Relaxed structures from a DFT study of C on S's site in free-standing monolayer 1T-HfS2

They can include metastable forms and reference structures, such as a clean host or a free molecule. Learned potentials proposed many of the starting structures, and made any amorphous part.

A slab (CHf36S71, charge -2), relaxed in HSE06:
108
Lattice="21.8967 0 0 -10.9484 18.9631 0 0 0 19" pbc="T T F"
S 1.888 1.021 7.981
S 20 1.02 7.992
S 3.663 4.232 8.04
S 18.231 4.227 8.05
S -0.003 4.299 8.002
S 10.943 16.836 8.024
S 5.501 1.046 8.063
S 9.135 1.048 8.11
S 12.768 1.046 8.12
S 16.395 1.043 8.084
S 7.316 4.22 8.085
S 10.951 4.212 8.11
S 14.583 4.216 8.094
S -1.826 7.406 8.098
S 1.824 7.408 8.1
S 5.479 7.394 8.101
S 9.126 7.378 8.103
S 12.77 7.375 8.101
S 16.417 7.388 8.098
S -3.642 10.541 8.129
S 0.002 10.545 8.149
S 3.643 10.545 8.142
S 7.29 10.536 8.122
S 10.946 10.526 8.097
S 14.604 10.532 8.109
S -5.459 13.687 8.109
S -1.816 13.692 8.143
S 5.459 13.69 8.132
S 9.109 13.678 8.086
S 12.78 13.676 8.074
S -7.275 16.84 8.058
S -3.634 16.848 8.112
S 3.638 16.848 8.134
S 7.269 16.84 8.08
S 0.005 16.85 8.138
S 1.823 13.694 8.155
Hf 3.605 0.026 9.479
Hf 7.277 0.012 9.539
Hf 18.291 0.026 9.5
Hf 0 0.214 9.529
Hf -1.641 3.055 9.544
Hf 1.64 3.054 9.537
Hf 5.401 3.163 9.47
Hf 9.104 3.158 9.536
Hf 12.792 3.158 9.545
Hf 16.494 3.163 9.485
Hf 0 6.271 9.518
Hf 3.615 6.257 9.49
Hf 7.28 6.311 9.52
Hf 10.948 6.315 9.534
Hf 14.616 6.311 9.521
Hf 18.281 6.257 9.493
Hf -5.463 9.466 9.55
Hf 9.118 9.485 9.538
Hf 12.778 9.485 9.531
Hf -7.307 12.661 9.531
Hf 10.948 12.663 9.506
Hf -5.495 15.816 9.537
Hf 9.162 15.865 9.469
Hf 12.734 15.864 9.456
Hf 10.948 0.007 9.563
Hf 14.619 0.011 9.561
Hf -1.824 9.458 9.577
Hf 1.823 9.458 9.583
Hf 5.462 9.466 9.562
Hf -3.656 12.639 9.568
Hf 0 12.634 9.59
Hf 3.655 12.639 9.588
Hf 7.306 12.661 9.551
Hf -1.833 15.807 9.569
Hf 1.832 15.807 9.583
Hf 5.494 15.816 9.565
C 0.001 2.104 10.342
S 3.639 2.095 10.922
S 7.279 2.119 10.947
S 18.26 2.098 10.938
S -1.814 5.256 10.947
S 1.815 5.253 10.944
S 5.463 5.253 10.942
S 16.433 5.258 10.949
S -7.323 14.761 10.94
S 10.953 14.768 10.926
S -9.122 17.921 10.914
S -5.484 17.914 10.947
S 9.128 17.923 10.927
S 10.945 2.118 10.98
S 14.614 2.123 10.963
S 9.117 5.271 10.967
S 12.778 5.274 10.97
S -3.659 8.405 10.973
S -0.002 8.417 10.99
S 3.656 8.4 10.978
S 7.306 8.416 10.977
S 10.95 8.428 10.969
S 14.592 8.421 10.971
S -5.489 11.589 10.981
S -1.835 11.588 11.01
S 1.827 11.586 11.019
S 5.488 11.585 10.999
S 9.139 11.593 10.969
S 12.764 11.595 10.96
S -3.663 14.754 10.988
S -0.006 14.756 11.013
S 3.657 14.754 11.01
S 7.328 14.761 10.961
S -1.833 17.919 10.988
S 1.824 17.92 11
S 5.483 17.917 10.972

A slab (CHf36S71), relaxed in r2SCAN+rVV10:
108
Lattice="21.7999 0 0 -10.8999 18.8793 0 0 0 19" pbc="T T F"
S 1.861 0.929 7.725
S -1.953 7.426 7.693
S 5.595 7.411 7.736
S 5.459 1.046 7.85
S 16.292 7.359 7.825
S -3.65 10.503 7.836
S -0.013 10.49 7.843
S -5.451 13.626 7.838
S 12.714 13.604 7.837
S 10.888 16.7 7.792
S -7.247 16.754 7.822
S 9.1 1.039 7.873
S 12.731 1.035 7.91
S 16.346 1.042 7.921
S 19.909 1.109 7.87
S 18.218 4.132 7.933
S 0.023 4.207 7.916
S 3.533 4.204 7.942
S 7.274 4.198 7.878
S 10.911 4.185 7.894
S 14.545 4.171 7.899
S 1.809 7.263 7.874
S 9.097 7.34 7.883
S 12.701 7.334 7.864
S 3.652 10.487 7.86
S 7.277 10.487 7.88
S 10.89 10.473 7.866
S 14.513 10.487 7.851
S -1.816 13.637 7.859
S 1.823 13.643 7.866
S 5.451 13.639 7.884
S 9.069 13.61 7.852
S -3.624 16.774 7.859
S 0.014 16.784 7.886
S 3.636 16.791 7.908
S 7.25 16.795 7.88
Hf -0.284 6.401 9.018
Hf 3.881 6.423 9.015
Hf -0.023 0.112 9.215
Hf 1.747 2.861 9.222
Hf 18.065 6.238 9.228
Hf 18.222 0.017 9.343
Hf 5.425 3.121 9.281
Hf 9.091 3.117 9.299
Hf 12.744 3.124 9.332
Hf 16.418 3.129 9.331
Hf 7.361 6.271 9.337
Hf 10.93 6.284 9.317
Hf 14.513 6.28 9.294
Hf 1.802 9.43 9.251
Hf 16.327 9.444 9.291
Hf -1.881 9.512 9.31
Hf 5.493 9.529 9.331
Hf 9.102 9.453 9.333
Hf 12.718 9.452 9.303
Hf -3.661 12.608 9.286
Hf 0.007 12.596 9.279
Hf 3.63 12.601 9.297
Hf 7.296 12.636 9.313
Hf 10.902 12.6 9.282
Hf 14.511 12.599 9.29
Hf -5.463 15.714 9.289
Hf -1.813 15.736 9.301
Hf 1.83 15.744 9.334
Hf 5.468 15.75 9.335
Hf 9.115 15.784 9.271
Hf 12.673 15.759 9.252
Hf -7.272 18.798 9.296
Hf -3.636 18.871 9.286
Hf 0.014 18.872 9.338
Hf 14.566 0.004 9.374
Hf -1.598 3.074 9.575
C 0.098 1.83 10.301
S -0.017 8.323 10.632
S 3.635 8.297 10.644
S 3.625 2.059 10.704
S 7.245 2.098 10.73
S 5.387 5.297 10.66
S 16.343 5.264 10.746
S -1.849 5.455 10.672
S -3.657 8.403 10.69
S 7.265 8.387 10.745
S 14.527 8.389 10.732
S -5.456 11.542 10.72
S -1.819 11.544 10.733
S 1.81 11.497 10.714
S 9.092 11.544 10.749
S 12.711 11.538 10.734
S -7.272 14.676 10.709
S -3.635 14.676 10.732
S -0.005 14.664 10.741
S 7.281 14.679 10.749
S 10.905 14.681 10.719
S -9.076 17.798 10.692
S -5.442 17.81 10.727
S -1.83 17.824 10.745
S 9.106 17.811 10.732
S 10.891 2.095 10.763
S 14.542 2.106 10.787
S 18.194 2.09 10.829
S 9.09 5.227 10.768
S 12.72 5.245 10.762
S 10.908 8.386 10.753
S 5.44 11.539 10.761
S 3.631 14.663 10.758
S 1.808 17.818 10.784
S 5.461 17.817 10.785
S 0.313 3.226 11.307

A slab (CHf36S71), relaxed in HSE06:
108
Lattice="21.8967 0 0 -10.9484 18.9631 0 0 0 19" pbc="T T F"
S 1.869 0.934 7.737
S 5.627 7.448 7.716
S -1.977 7.466 7.685
S 16.364 7.393 7.829
S -0.017 10.54 7.834
S 3.666 10.537 7.847
S -3.672 10.554 7.835
S -5.478 13.69 7.841
S 9.11 13.673 7.847
S 12.772 13.667 7.838
S -7.28 16.83 7.828
S 10.936 16.773 7.794
S 9.137 1.044 7.872
S 12.786 1.041 7.91
S 16.418 1.049 7.924
S 5.478 1.053 7.856
S 19.993 1.12 7.877
S 0.031 4.225 7.934
S 7.302 4.214 7.874
S 10.958 4.204 7.889
S 14.61 4.191 7.901
S 18.302 4.151 7.946
S 1.816 7.293 7.869
S 9.141 7.375 7.871
S 12.759 7.369 7.86
S 7.312 10.538 7.866
S 10.941 10.523 7.86
S 14.578 10.536 7.852
S -1.828 13.701 7.857
S 1.828 13.708 7.86
S 5.473 13.703 7.876
S -3.644 16.852 7.862
S 0.011 16.861 7.885
S 3.649 16.869 7.906
S 7.279 16.873 7.879
S 3.536 4.221 7.959
Hf -0.298 6.438 9.001
Hf 3.908 6.458 8.993
Hf -0.028 0.121 9.216
Hf 1.744 2.864 9.25
Hf 18.141 6.266 9.232
Hf 1.809 9.474 9.234
Hf 18.301 0.018 9.346
Hf 5.445 3.137 9.281
Hf 9.129 3.132 9.292
Hf 12.799 3.139 9.327
Hf 16.491 3.142 9.334
Hf 7.398 6.302 9.319
Hf 10.979 6.313 9.306
Hf 14.575 6.309 9.29
Hf 9.144 9.498 9.319
Hf 12.774 9.496 9.297
Hf 16.397 9.488 9.291
Hf -1.895 9.56 9.299
Hf 5.52 9.576 9.309
Hf -3.68 12.667 9.284
Hf 0.005 12.654 9.27
Hf 3.644 12.66 9.283
Hf 7.328 12.695 9.3
Hf 10.95 12.659 9.275
Hf 14.574 12.657 9.289
Hf -5.489 15.786 9.291
Hf -1.823 15.808 9.298
Hf 1.835 15.816 9.328
Hf 5.491 15.822 9.327
Hf 12.726 15.831 9.253
Hf 9.154 15.856 9.265
Hf -7.307 18.88 9.3
Hf -3.655 18.957 9.286
Hf 0.012 18.958 9.334
Hf 14.628 0.005 9.371
Hf -1.603 3.084 9.584
C 0.089 1.83 10.31
S 5.414 5.334 10.643
S 3.655 8.337 10.62
S -0.02 8.363 10.611
S 3.646 2.067 10.71
S 7.278 2.113 10.724
S 16.41 5.29 10.744
S -1.851 5.486 10.664
S -3.673 8.445 10.683
S 7.295 8.427 10.724
S 10.953 8.424 10.739
S 14.589 8.428 10.725
S 1.818 11.547 10.697
S -5.481 11.595 10.715
S -1.827 11.598 10.722
S 5.463 11.591 10.742
S 9.129 11.595 10.734
S 12.764 11.589 10.727
S -7.306 14.741 10.706
S -3.651 14.742 10.728
S -0.006 14.729 10.731
S 3.645 14.726 10.745
S 7.31 14.743 10.737
S 10.949 14.744 10.712
S -9.117 17.874 10.69
S -5.464 17.889 10.726
S -1.838 17.905 10.739
S 9.141 17.885 10.726
S 10.936 2.108 10.754
S 14.601 2.116 10.781
S 18.266 2.096 10.831
S 9.13 5.255 10.753
S 12.772 5.271 10.753
S 1.813 17.897 10.776
S 5.479 17.894 10.779
S 0.295 3.223 11.315

A slab (CHf36S71, charge +2), relaxed in HSE06:
108
Lattice="21.8967 0 0 -10.9484 18.9631 0 0 0 19" pbc="T T F"
S -0.002 4.172 7.926
S 1.816 1.067 8.041
S 5.5 1.055 8.047
S 20.081 1.07 8.046
S 3.83 4.32 7.954
S 18.065 4.323 7.966
S 10.95 16.676 7.96
S 9.137 1.065 8.077
S 12.76 1.067 8.081
S 16.397 1.059 8.054
S 10.951 4.246 8.129
S 7.363 4.253 8.094
S 14.536 4.255 8.107
S -1.795 7.349 8.143
S 1.789 7.348 8.135
S 5.521 7.404 8.134
S -3.675 10.516 8.14
S -0.003 10.514 8.111
S 3.671 10.516 8.126
S -5.488 13.658 8.132
S -1.833 13.668 8.103
S 1.829 13.669 8.098
S 5.488 13.66 8.121
S -7.304 16.804 8.076
S -3.646 16.831 8.069
S -0.001 16.839 8.073
S 3.645 16.834 8.066
S 7.305 16.808 8.073
S 9.141 7.393 8.18
S 12.761 7.394 8.189
S 16.376 7.405 8.151
S 7.319 10.523 8.172
S 10.952 10.526 8.201
S 14.581 10.523 8.187
S 9.132 13.656 8.154
S 12.769 13.655 8.16
Hf 10.949 18.689 9.194
Hf 2.176 3.196 9.332
Hf 19.72 3.197 9.341
C 0 3.254 9.37
Hf -7.254 18.918 9.446
Hf 7.254 18.918 9.449
Hf 5.612 3.167 9.488
Hf 9.161 3.156 9.545
Hf 16.285 3.167 9.502
Hf 3.7 6.363 9.52
Hf 18.197 6.363 9.535
Hf -1.849 9.507 9.533
Hf 1.849 9.507 9.523
Hf 0 12.636 9.533
Hf 3.646 12.643 9.548
Hf -5.445 15.785 9.511
Hf -1.814 15.788 9.514
Hf 1.814 15.788 9.511
Hf 5.445 15.785 9.504
Hf -3.622 18.943 9.477
Hf 0 18.943 9.501
Hf 3.622 18.943 9.48
Hf 12.735 3.156 9.552
Hf 7.33 6.335 9.601
Hf 10.948 6.327 9.621
Hf 14.567 6.336 9.617
Hf 5.492 9.484 9.602
Hf 9.134 9.478 9.638
Hf 12.763 9.478 9.648
Hf 16.405 9.484 9.621
Hf -3.646 12.643 9.561
Hf 7.288 12.61 9.594
Hf 10.948 12.618 9.632
Hf 14.608 12.61 9.606
Hf -9.072 15.721 9.574
Hf 9.072 15.721 9.571
Hf 0 6.422 9.661
S -9.206 17.971 10.833
S 9.207 17.969 10.832
S 3.688 2.09 10.889
S 7.314 2.079 10.949
S 18.21 2.088 10.898
S -1.841 5.16 10.89
S 1.845 5.16 10.881
S -5.482 17.918 10.919
S -1.829 17.901 10.935
S 1.828 17.899 10.935
S 5.482 17.914 10.919
S 10.946 2.073 10.975
S 14.58 2.076 10.957
S 5.472 5.238 10.961
S 9.123 5.237 11.02
S 12.769 5.237 11.028
S 16.424 5.237 10.977
S -3.632 8.409 11.002
S 0.003 8.435 11.019
S 3.635 8.408 10.987
S 7.29 8.419 11.048
S -5.457 11.598 11.033
S -1.814 11.574 10.983
S 1.818 11.573 10.975
S 5.457 11.595 11.017
S 0.001 14.744 10.956
S -7.279 14.772 11.003
S -3.643 14.758 10.968
S 3.644 14.755 10.96
S 7.278 14.769 10.995
S 10.947 14.779 11
S 10.945 8.418 11.074
S 14.604 8.419 11.063
S 9.111 11.598 11.056
S 12.781 11.599 11.064

A slab (CHf36S71, charge +1, net moment 1 μB), relaxed in HSE06:
108
Lattice="21.8967 0 0 -10.9484 18.9631 0 0 0 19" pbc="T T F"
S 2.027 1.049 7.937
S 19.869 1.046 7.934
S 18.118 4.269 8.049
S 10.949 16.943 8.007
S 5.562 1.071 8.101
S 9.151 1.066 8.149
S 12.743 1.065 8.147
S 16.334 1.069 8.097
S 3.779 4.271 8.055
S 7.363 4.252 8.136
S 14.532 4.251 8.131
S -5.463 13.687 8.145
S 5.463 13.686 8.144
S 9.124 13.743 8.121
S 12.772 13.744 8.121
S -7.258 16.833 8.082
S -3.624 16.841 8.137
S 3.623 16.84 8.134
S 7.258 16.832 8.079
S 10.947 4.244 8.159
S -1.775 7.297 8.204
S 1.778 7.298 8.206
S 5.496 7.389 8.168
S 9.134 7.406 8.17
S 12.761 7.406 8.168
S 16.403 7.387 8.164
S -3.648 10.513 8.157
S 0.001 10.497 8.163
S 3.649 10.513 8.16
S 7.304 10.558 8.16
S 10.948 10.571 8.151
S 14.593 10.558 8.158
S -1.82 13.674 8.158
S 1.82 13.673 8.158
S -0.001 16.843 8.152
S 0 3.905 8.283
Hf 0 0.187 9.228
Hf 2.14 3.109 9.483
Hf 19.755 3.107 9.479
Hf 5.61 3.168 9.539
Hf 16.285 3.168 9.533
Hf -9.133 15.88 9.513
Hf 9.132 15.879 9.512
Hf -7.239 18.933 9.467
Hf 7.238 18.932 9.465
C -0.001 2.636 9.57
Hf 9.163 3.168 9.597
Hf 12.734 3.168 9.594
Hf 3.69 6.326 9.597
Hf 18.208 6.325 9.593
Hf 7.328 6.355 9.612
Hf 10.949 6.356 9.612
Hf 14.569 6.354 9.607
Hf -1.843 9.469 9.576
Hf 1.844 9.47 9.579
Hf 5.494 9.497 9.602
Hf 9.134 9.523 9.595
Hf 12.763 9.523 9.594
Hf 16.403 9.497 9.598
Hf -3.651 12.639 9.591
Hf 0 12.619 9.591
Hf 3.651 12.639 9.591
Hf -7.309 12.676 9.577
Hf 7.309 12.677 9.578
Hf 10.948 12.701 9.554
Hf -5.457 15.797 9.568
Hf -1.815 15.784 9.586
Hf 1.814 15.784 9.584
Hf 5.457 15.797 9.566
Hf -3.613 18.945 9.558
Hf 0 18.947 9.583
Hf 3.612 18.944 9.553
Hf 0.001 6.331 9.741
S -9.221 18.085 10.827
S 9.219 18.084 10.826
S 3.74 2.057 10.985
S 7.328 2.098 11.013
S 10.949 2.099 11.036
S 14.569 2.097 11.009
S 18.154 2.056 10.981
S -1.876 5.145 10.985
S 1.877 5.149 10.989
S 5.508 5.25 11.013
S 16.389 5.248 11.007
S 9.136 5.277 11.037
S 12.763 5.277 11.034
S -3.659 8.415 11.02
S 3.66 8.417 11.024
S 7.314 8.455 11.037
S 10.949 8.467 11.035
S 14.584 8.453 11.033
S -5.491 11.609 11.017
S -1.825 11.553 11.019
S 1.825 11.555 11.02
S 5.491 11.611 11.02
S 9.138 11.646 11.009
S 12.759 11.645 11.007
S -3.651 14.74 11.017
S 0 14.726 11.023
S 3.651 14.741 11.016
S -7.336 14.815 10.978
S 7.335 14.816 10.976
S 10.948 14.849 10.952
S -5.467 17.912 10.974
S -1.819 17.896 11.018
S 1.82 17.896 11.016
S 5.465 17.912 10.97
S -0.001 8.398 11.066

A slab (CHf36S71, net moment 2 μB), relaxed in HSE06:
108
Lattice="21.8967 0 0 -10.9484 18.9631 0 0 0 19" pbc="T T F"
S 1.884 1.025 7.983
S 20.019 1.031 7.992
S -0.002 4.226 8.042
S 5.504 1.05 8.092
S 9.133 1.055 8.13
S 12.765 1.055 8.13
S 16.396 1.051 8.094
S 3.697 4.222 8.056
S 7.321 4.223 8.122
S 10.948 4.222 8.14
S 14.574 4.225 8.122
S 18.194 4.228 8.055
S -1.829 7.368 8.112
S 1.829 7.367 8.112
S 5.483 7.377 8.128
S 9.128 7.385 8.146
S 12.767 7.386 8.146
S 16.41 7.38 8.128
S -3.654 10.53 8.138
S 0 10.527 8.131
S 3.654 10.53 8.137
S 7.303 10.541 8.149
S 14.593 10.542 8.15
S -5.476 13.69 8.141
S -1.825 13.687 8.138
S 1.826 13.687 8.137
S 5.477 13.69 8.14
S 9.13 13.713 8.147
S 12.768 13.711 8.148
S -7.293 16.833 8.11
S -3.643 16.847 8.129
S 3.645 16.848 8.129
S 7.296 16.837 8.111
S 0.001 16.851 8.135
S 10.951 16.882 8.109
S 10.948 10.548 8.155
Hf 1.834 3.119 9.441
Hf 20.055 3.128 9.448
Hf 3.656 -0.002 9.495
Hf 18.243 0 9.5
Hf 0.004 0.115 9.454
Hf 5.477 3.157 9.521
Hf 16.417 3.16 9.52
Hf 0 6.299 9.531
Hf 3.654 6.303 9.534
Hf 18.24 6.306 9.533
Hf 14.594 -0.001 9.554
Hf 9.125 3.16 9.569
Hf 12.77 3.16 9.569
Hf 7.302 6.319 9.568
Hf 10.947 6.324 9.579
Hf 14.593 6.321 9.569
Hf -1.826 9.468 9.56
Hf 1.825 9.468 9.559
Hf 5.476 9.479 9.575
Hf 9.125 9.489 9.585
Hf 12.771 9.489 9.586
Hf 16.42 9.481 9.576
Hf -3.65 12.637 9.573
Hf 0 12.633 9.569
Hf 3.651 12.637 9.572
Hf -7.303 12.654 9.58
Hf 7.304 12.653 9.579
Hf 10.949 12.661 9.584
Hf -9.129 15.838 9.567
Hf -5.471 15.803 9.566
Hf -1.823 15.797 9.567
Hf 1.825 15.798 9.567
Hf 5.473 15.804 9.564
Hf 9.132 15.838 9.567
Hf -3.644 18.961 9.555
Hf 0 18.961 9.568
C -0.006 2.164 10.3
S 3.624 2.105 10.929
S 18.269 2.107 10.932
S -1.815 5.199 10.935
S 1.811 5.191 10.932
S -9.152 17.988 10.935
S 9.158 17.99 10.934
S 7.288 2.107 10.982
S 10.948 2.104 11.003
S 14.609 2.108 10.982
S 5.465 5.251 10.978
S 9.12 5.266 11.006
S 12.775 5.266 11.007
S 16.43 5.253 10.978
S -3.645 8.401 10.988
S 0 8.396 10.98
S 3.644 8.4 10.987
S 7.296 8.424 11.008
S 10.948 8.431 11.017
S 14.599 8.425 11.009
S -5.475 11.588 11.008
S -1.823 11.573 10.999
S 1.825 11.572 10.998
S 5.475 11.587 11.007
S 9.124 11.601 11.016
S 12.773 11.601 11.017
S -3.65 14.748 11.001
S 0.001 14.741 11
S 3.652 14.748 11
S -7.305 14.771 11.001
S 7.307 14.772 11
S 10.949 14.785 11.005
S -5.487 17.923 10.971
S -1.827 17.907 10.997
S 1.829 17.907 10.996
S 5.488 17.923 10.972

A slab (CHf36S71), relaxed in HSE06:
108
Lattice="21.8967 0 0 -10.9484 18.9631 0 0 0 19" pbc="T T F"
S 2.072 1.059 7.949
S 19.826 1.062 7.947
S 10.95 16.966 7.973
S 5.57 1.076 8.129
S 16.326 1.078 8.124
S 3.751 4.244 8.12
S 18.147 4.245 8.124
S -3.642 10.494 8.15
S 3.64 10.494 8.142
S 7.299 10.542 8.13
S 10.95 10.549 8.115
S 14.6 10.543 8.139
S -5.454 13.682 8.124
S -1.819 13.666 8.142
S 1.816 13.666 8.137
S 5.453 13.682 8.114
S 9.118 13.731 8.067
S 12.782 13.731 8.073
S -7.237 16.842 8.066
S -3.622 16.843 8.139
S -0.002 16.842 8.148
S 3.62 16.843 8.131
S 7.238 16.843 8.058
S 9.149 1.06 8.166
S 12.745 1.061 8.164
S 7.349 4.233 8.162
S 10.948 4.228 8.174
S 14.548 4.235 8.164
S -1.78 7.27 8.211
S 1.779 7.269 8.208
S 5.492 7.367 8.171
S 9.132 7.383 8.163
S 12.767 7.384 8.167
S 16.405 7.369 8.178
S -0.001 10.477 8.153
S 0 3.876 8.326
Hf 0 0.343 9.263
Hf -9.161 15.907 9.44
Hf 9.161 15.908 9.434
Hf -7.312 12.679 9.546
Hf 7.312 12.679 9.536
Hf 10.948 12.706 9.493
Hf -7.259 18.934 9.485
Hf 7.259 18.934 9.478
Hf 2.075 3.078 9.587
Hf 19.822 3.079 9.59
Hf 5.583 3.156 9.579
Hf 9.155 3.159 9.615
Hf 12.742 3.159 9.614
Hf 16.314 3.156 9.578
Hf 3.675 6.294 9.612
Hf 7.32 6.344 9.616
Hf 10.949 6.348 9.612
Hf 14.577 6.344 9.621
Hf 18.223 6.294 9.617
Hf -1.834 9.436 9.582
Hf 1.834 9.436 9.578
Hf 5.485 9.483 9.58
Hf 9.131 9.52 9.564
Hf 12.766 9.52 9.569
Hf 16.412 9.483 9.59
Hf -3.652 12.623 9.573
Hf 0 12.601 9.574
Hf 3.652 12.623 9.564
Hf -5.47 15.79 9.566
Hf -1.819 15.774 9.578
Hf 1.818 15.774 9.573
Hf 5.469 15.79 9.555
Hf -3.622 18.936 9.579
Hf 0 18.939 9.593
Hf 3.622 18.936 9.572
C 0 2.549 9.682
Hf 0 6.252 9.74
S -9.224 18.064 10.815
S 9.22 18.062 10.811
S -7.355 14.807 10.94
S 7.353 14.806 10.93
S 10.946 14.841 10.893
S 3.746 2.026 11.041
S 18.15 2.023 11.04
S 7.332 2.088 11.04
S 14.564 2.085 11.037
S 1.887 5.185 11.05
S 16.384 5.25 11.042
S 5.513 5.252 11.039
S 9.137 5.276 11.045
S 12.758 5.275 11.047
S -3.663 8.422 11.026
S 3.665 8.423 11.02
S 7.317 8.459 11.022
S 10.946 8.47 11.016
S 14.578 8.458 11.029
S -1.824 11.547 11.005
S 1.827 11.547 11
S -5.496 11.608 10.998
S 5.496 11.608 10.988
S 9.143 11.645 10.964
S 12.75 11.645 10.969
S -3.649 14.723 11.004
S 0.002 14.71 11.007
S 3.651 14.722 10.995
S -5.46 17.889 10.984
S -1.814 17.877 11.024
S 1.816 17.876 11.02
S 5.46 17.887 10.975
S 10.948 2.088 11.051
S -1.885 5.185 11.053
S 0.002 8.382 11.053

A slab (CHf36S71, charge -1, net moment 1 μB), relaxed in HSE06:
108
Lattice="21.8967 0 0 -10.9484 18.9631 0 0 0 19" pbc="T T F"
S 2.074 1.055 7.939
S 19.824 1.056 7.937
S 10.948 16.964 7.977
S 5.575 1.076 8.124
S 16.321 1.075 8.121
S 3.754 4.249 8.111
S 7.352 4.237 8.147
S 14.544 4.237 8.144
S 18.143 4.249 8.108
S -3.64 10.498 8.146
S 3.64 10.498 8.147
S 7.297 10.547 8.138
S 14.599 10.547 8.137
S 10.948 10.554 8.112
S -5.453 13.683 8.126
S 5.453 13.682 8.125
S 9.117 13.732 8.078
S 12.779 13.732 8.078
S -7.237 16.84 8.065
S -3.619 16.842 8.144
S 3.618 16.841 8.143
S 7.237 16.839 8.063
S 9.151 1.059 8.165
S 12.744 1.059 8.163
S 10.948 4.232 8.168
S -1.782 7.277 8.2
S 1.782 7.277 8.201
S 5.492 7.374 8.167
S 9.132 7.39 8.155
S 12.764 7.39 8.155
S 16.405 7.374 8.165
S 0 10.483 8.16
S -1.815 13.667 8.151
S 1.815 13.667 8.151
S 0 16.842 8.155
S 0.001 3.879 8.308
Hf 0 0.35 9.26
Hf -9.16 15.908 9.446
Hf 9.16 15.908 9.446
Hf -7.313 12.676 9.548
Hf 7.313 12.676 9.548
Hf 10.948 12.698 9.504
Hf -7.254 18.939 9.481
Hf 7.253 18.939 9.477
Hf 2.079 3.08 9.574
Hf 19.817 3.08 9.571
Hf 5.592 3.164 9.575
Hf 9.158 3.164 9.613
Hf 12.739 3.164 9.611
Hf 16.305 3.164 9.571
Hf 3.681 6.292 9.608
Hf 7.326 6.341 9.611
Hf 10.948 6.345 9.606
Hf 14.571 6.341 9.608
Hf 18.217 6.293 9.607
Hf -1.836 9.432 9.583
Hf 1.836 9.432 9.584
Hf 5.489 9.477 9.586
Hf 9.131 9.513 9.568
Hf 12.765 9.513 9.567
Hf 16.408 9.477 9.584
Hf -3.652 12.62 9.578
Hf 0 12.597 9.585
Hf 3.652 12.62 9.578
Hf -5.468 15.791 9.568
Hf -1.817 15.776 9.587
Hf 1.817 15.775 9.587
Hf 5.467 15.791 9.567
Hf -3.619 18.942 9.582
Hf 0 18.948 9.603
Hf 3.619 18.942 9.58
C 0 2.549 9.665
Hf 0.001 6.255 9.726
S -9.223 18.069 10.813
S 9.221 18.069 10.812
S -7.355 14.805 10.944
S 7.354 14.806 10.943
S 10.948 14.841 10.904
S 3.744 2.028 11.036
S 18.151 2.028 11.033
S 7.332 2.085 11.039
S 14.565 2.085 11.037
S -1.883 5.179 11.039
S 1.883 5.18 11.041
S 5.513 5.249 11.039
S 16.384 5.248 11.036
S 9.14 5.273 11.047
S 12.758 5.273 11.046
S -3.666 8.415 11.024
S 3.667 8.415 11.025
S 7.319 8.451 11.033
S 10.949 8.464 11.016
S 14.578 8.451 11.031
S -1.827 11.541 11.014
S 1.827 11.541 11.015
S -5.497 11.602 11
S 5.497 11.603 11
S 9.144 11.64 10.976
S 12.753 11.64 10.976
S -3.651 14.721 11.014
S 0 14.708 11.021
S 3.651 14.721 11.013
S -5.462 17.889 10.985
S -1.816 17.878 11.033
S 1.816 17.878 11.032
S 5.462 17.889 10.983
S 10.949 2.09 11.063
S 0 8.374 11.056
